Relaxed structures: AgPbSeF

Films of AgPbSeF were cut with (100) or (101) faces. Each has the bulk's composition, and bare surfaces. Indices refer to the conventional cell of the ordered crystal (P4/nmm). The in-plane lattice was held at the bulk's, and all atoms relaxed.

The (100) surface of AgPbSeF (P4/nmm), 12.3 Å film, relaxed in HSE06:
24
Lattice="4.148 0 0 0 9.5075 0 0 0 23.2204" pbc="T T F"
Se 0 1.984 6.251
F 2.074 5.029 6.426
Ag 2.074 0.353 6.509
Pb 0 6.402 6.65
Pb 2.074 3.283 8
Se 2.074 7.831 8.258
F 0 4.97 8.358
Ag 0 0.301 8.465
Se 0 1.853 10.639
Ag 2.074 9.489 10.554
F 2.074 4.822 10.679
Pb 0 6.246 10.785
Pb 2.074 3.262 12.436
F 0 4.686 12.541
Se 2.074 7.655 12.581
Ag 0 0.019 12.667
Ag 2.074 9.206 14.755
F 2.074 4.538 14.862
Se 0 1.677 14.963
Pb 0 6.225 15.22
Pb 2.074 3.106 16.571
Ag 0 9.154 16.712
F 0 4.479 16.795
Se 2.074 7.524 16.97

The (100) surface of AgPbSeF (P4/nmm), 12.3 Å film, relaxed in PBEsol:
24
Lattice="4.0872 0 0 0 9.3625 0 0 0 23.2204" pbc="T T F"
Se 0 1.798 6.352
F 2.044 4.865 6.499
Pb 0 6.215 6.717
Ag 2.044 0.242 6.75
Pb 2.044 3.112 8.165
Se 2.044 7.567 8.427
F 0 4.776 8.452
Ag 0 0.167 8.613
Ag 2.044 0.001 10.606
Se 0 1.853 10.632
F 2.044 4.721 10.647
Pb 0 6.148 10.709
Pb 2.044 3.215 12.512
Ag 0 -0.001 12.614
F 0 4.641 12.574
Se 2.044 7.509 12.588
Ag 2.044 9.196 14.608
Se 0 1.795 14.794
F 2.044 4.586 14.768
Pb 0 6.25 15.056
Pb 2.044 3.148 16.504
Ag 0 9.121 16.47
F 0 4.497 16.721
Se 2.044 7.564 16.869

The (100) surface of AgPbSeF (P4/nmm), 12.3 Å film, relaxed in r2SCAN:
24
Lattice="4.1269 0 0 0 9.528 0 0 0 23.2204" pbc="T T F"
Se 0 1.948 6.314
F 2.063 4.991 6.482
Ag 2.063 0.326 6.665
Pb 0 6.351 6.658
Pb 2.063 3.257 8.093
Se 2.063 7.76 8.315
F 0 4.937 8.4
Ag 0 0.232 8.554
Se 0 1.884 10.647
Ag 2.063 9.521 10.583
F 2.063 4.818 10.664
Pb 0 6.233 10.732
Pb 2.063 3.295 12.488
Ag 0 0.007 12.638
F 0 4.71 12.557
Se 2.063 7.644 12.573
Ag 2.063 9.296 14.666
F 2.063 4.591 14.821
Se 0 1.768 14.906
Pb 0 6.271 15.127
Pb 2.063 3.177 16.563
Ag 0 9.202 16.556
F 0 4.537 16.738
Se 2.063 7.58 16.906

The (101) surface of AgPbSeF (P4/nmm), 11.2 Å film, relaxed in HSE06:
24
Lattice="10.3731 0 0 0 4.148 0 0 0 23.831" pbc="T T F"
Se 7.73 0 6.428
Ag 9.159 2.074 7.199
F 4.277 0 7.35
Pb 5.88 2.074 7.704
Pb 2.353 0 8.629
Ag 8.614 0 9.049
F 3.413 2.074 9.178
Se 0.003 2.074 9.702
Se 6.123 0 10.291
F 2.712 0 10.941
Ag 7.875 2.074 10.954
Pb 4.17 2.074 11.701
Pb 0.383 0 12.13
Ag 7.052 0 12.877
F 1.841 2.074 12.89
Se 8.803 2.074 13.54
Se 4.551 0 14.129
F 1.141 0 14.653
Ag 6.313 2.074 14.782
Pb 2.2 2.074 15.202
Pb 9.047 0 16.127
F 0.277 2.074 16.481
Ag 5.767 0 16.632
Se 7.196 2.074 17.403

The (101) surface of AgPbSeF (P4/nmm), 11.2 Å film, relaxed in PBEsol:
24
Lattice="10.2158 0 0 0 4.0872 0 0 0 23.831" pbc="T T F"
Se 7.71 0 6.487
F 4.252 0 7.368
Ag 9.014 2.044 7.383
Pb 5.812 2.044 7.773
Pb 2.29 0 8.627
Ag 8.469 0 9.155
F 3.395 2.044 9.186
Se 0.063 2.044 9.755
Se 6.022 0 10.291
F 2.672 0 10.947
Ag 7.761 2.044 10.99
Pb 4.107 2.044 11.708
Pb 0.378 0 12.123
Ag 6.939 0 12.841
F 1.813 2.044 12.884
Se 8.678 2.044 13.54
Se 4.422 0 14.076
F 1.089 0 14.645
Ag 6.232 2.044 14.676
Pb 2.195 2.044 15.204
Pb 8.888 0 16.058
Ag 5.686 0 16.448
F 0.232 2.044 16.463
Se 6.991 2.044 17.344

The (101) surface of AgPbSeF (P4/nmm), 11.2 Å film, relaxed in r2SCAN:
24
Lattice="10.3833 0 0 0 4.1269 0 0 0 23.831" pbc="T T F"
Se 7.754 0 6.45
Ag 9.127 2.063 7.325
F 4.281 0 7.358
Pb 5.855 2.063 7.705
Pb 2.323 0 8.605
Ag 8.613 0 9.122
F 3.412 2.063 9.167
Se 0.043 2.063 9.743
Se 6.108 0 10.278
F 2.706 0 10.922
Ag 7.884 2.063 10.978
Pb 4.14 2.063 11.666
Pb 0.418 0 12.165
Ag 7.057 0 12.853
F 1.852 2.063 12.909
Se 8.834 2.063 13.553
Se 4.515 0 14.088
F 1.146 0 14.664
Ag 6.329 2.063 14.709
Pb 2.235 2.063 15.226
Pb 9.087 0 16.126
Ag 5.814 0 16.507
F 0.277 2.063 16.473
Se 7.187 2.063 17.381
